Relaxed structures from a DFT study of the aqueous cleavage of the B-O bond of B(OH)2-OSi(OH)3 (a cluster model of borosilicate glass) by H2O2 (keeping its O-O bond); 3 further explicit waters

They can include metastable forms and fragments. Learned potentials proposed many of the starting structures.

The reactants' complex (1 B, 13 H, 11 O and 1 Si atoms, singlet), relaxed in B3LYP-D4 in a continuum of water:
26
pbc="F F F"
O -2.422 0.701 2.697
Si -1.126 0.686 1.704
O -1.506 0.932 0.132
O -0.091 1.85 2.177
O -0.521 -0.82 1.876
B 0.354 -1.703 1.294
O 0.056 -3.034 1.423
O 1.474 -1.324 0.602
O 1.097 1.595 -1.939
O -0.228 2.159 -1.923
O -1.949 -1.19 -1.37
O 0.705 -1.069 -2.123
O 2.025 1.335 0.59
H -2.951 1.509 2.768
H -1.771 0.138 -0.423
H 0.76 1.857 1.673
H 0.721 -3.613 1.021
H 1.705 -0.36 0.642
H 1.777 1.548 -0.346
H 0.947 0.629 -2.141
H -1.051 -1.232 -1.776
H -2.561 -1.052 -2.108
H 1.137 -1.613 -2.799
H 1.105 -1.33 -1.265
H 2.945 1.617 0.708
H -0.632 1.786 -1.095

The products' complex (1 B, 13 H, 11 O and 1 Si atoms, singlet), relaxed in B3LYP-D4 in a continuum of water:
26
pbc="F F F"
O 1.239 1.645 -1.178
Si 0.666 0.444 -2.104
O 1.421 0.656 -3.538
O 1.072 -0.967 -1.347
O -0.943 0.459 -2.389
B -1.489 -1.221 0.635
O -2.208 -0.258 -0.001
O -1.503 -2.498 0.173
O 0.007 -1.925 2.322
O -0.742 -0.831 1.754
O -2.09 2.21 0.98
O 0.568 1.639 1.431
O 2.277 -1.396 1.093
H 1.039 1.649 -0.207
H 1.114 0.155 -4.308
H 0.594 -1.78 -1.571
H -2.183 0.657 0.405
H -0.934 -3.076 0.709
H 0.92 -1.754 1.927
H -1.523 0.183 -1.645
H -2.227 2.857 0.27
H -1.128 2.246 1.182
H 1.19 1.925 2.119
H 0.283 0.734 1.676
H 2.663 -0.565 1.411
H 1.917 -1.186 0.2

An intermediate (1 B, 13 H, 11 O and 1 Si atoms, singlet), relaxed in B3LYP-D4 in a continuum of water:
26
pbc="F F F"
O -0.301 2.12 0.092
Si -1.057 1.123 1.141
O -2.123 2.062 1.951
O 0.04 0.437 2.184
O -1.798 -0.089 0.401
B -1.545 -1.029 -0.678
O -2.779 -1.276 -1.376
O -0.941 -2.264 -0.088
O -0.811 0.693 -2.259
O -0.445 -0.544 -1.605
O 2.129 -0.564 -0.881
O 1.117 -1.773 1.175
O 2.342 2.019 0.017
H 0.701 2.147 0.079
H -2.764 1.637 2.54
H 0.544 1.007 2.786
H -2.641 -1.828 -2.158
H -0.845 -2.981 -0.733
H -0.612 1.361 -1.56
H 2.698 -1.008 -1.528
H 1.209 -0.546 -1.268
H 1.693 -1.379 0.438
H 0.221 -2.074 0.636
H 0.817 -0.978 1.706
H 2.731 2.614 -0.642
H 2.42 1.113 -0.369

An intermediate (1 B, 13 H, 11 O and 1 Si atoms, singlet), relaxed in B3LYP-D4 in a continuum of water:
26
pbc="F F F"
O -0.84 0.9 -3.207
Si -1.204 0.544 -1.657
O -2.535 -0.382 -1.542
O -1.29 1.993 -0.946
O 0.02 -0.363 -0.95
B -0.049 -1.738 -0.02
O -1.192 -2.465 -0.465
O 1.186 -2.404 -0.191
O -0.171 -1.265 1.359
O -1.462 -0.647 1.575
O -0.679 1.983 1.674
O 1.706 0.681 1.981
O 2.242 0.803 -0.656
H -0.897 0.197 -3.871
H -2.345 -1.262 -1.134
H -1.111 2.062 0.027
H -0.976 -3.04 -1.213
H 1.944 -1.887 0.119
H 2.996 0.265 -0.944
H -1.229 0.309 1.69
H -0.999 2.608 2.342
H 0.258 1.776 1.898
H 1.138 -0.123 1.906
H 2.265 0.553 2.762
H 2.272 0.806 0.334
H 0.952 0.095 -0.874
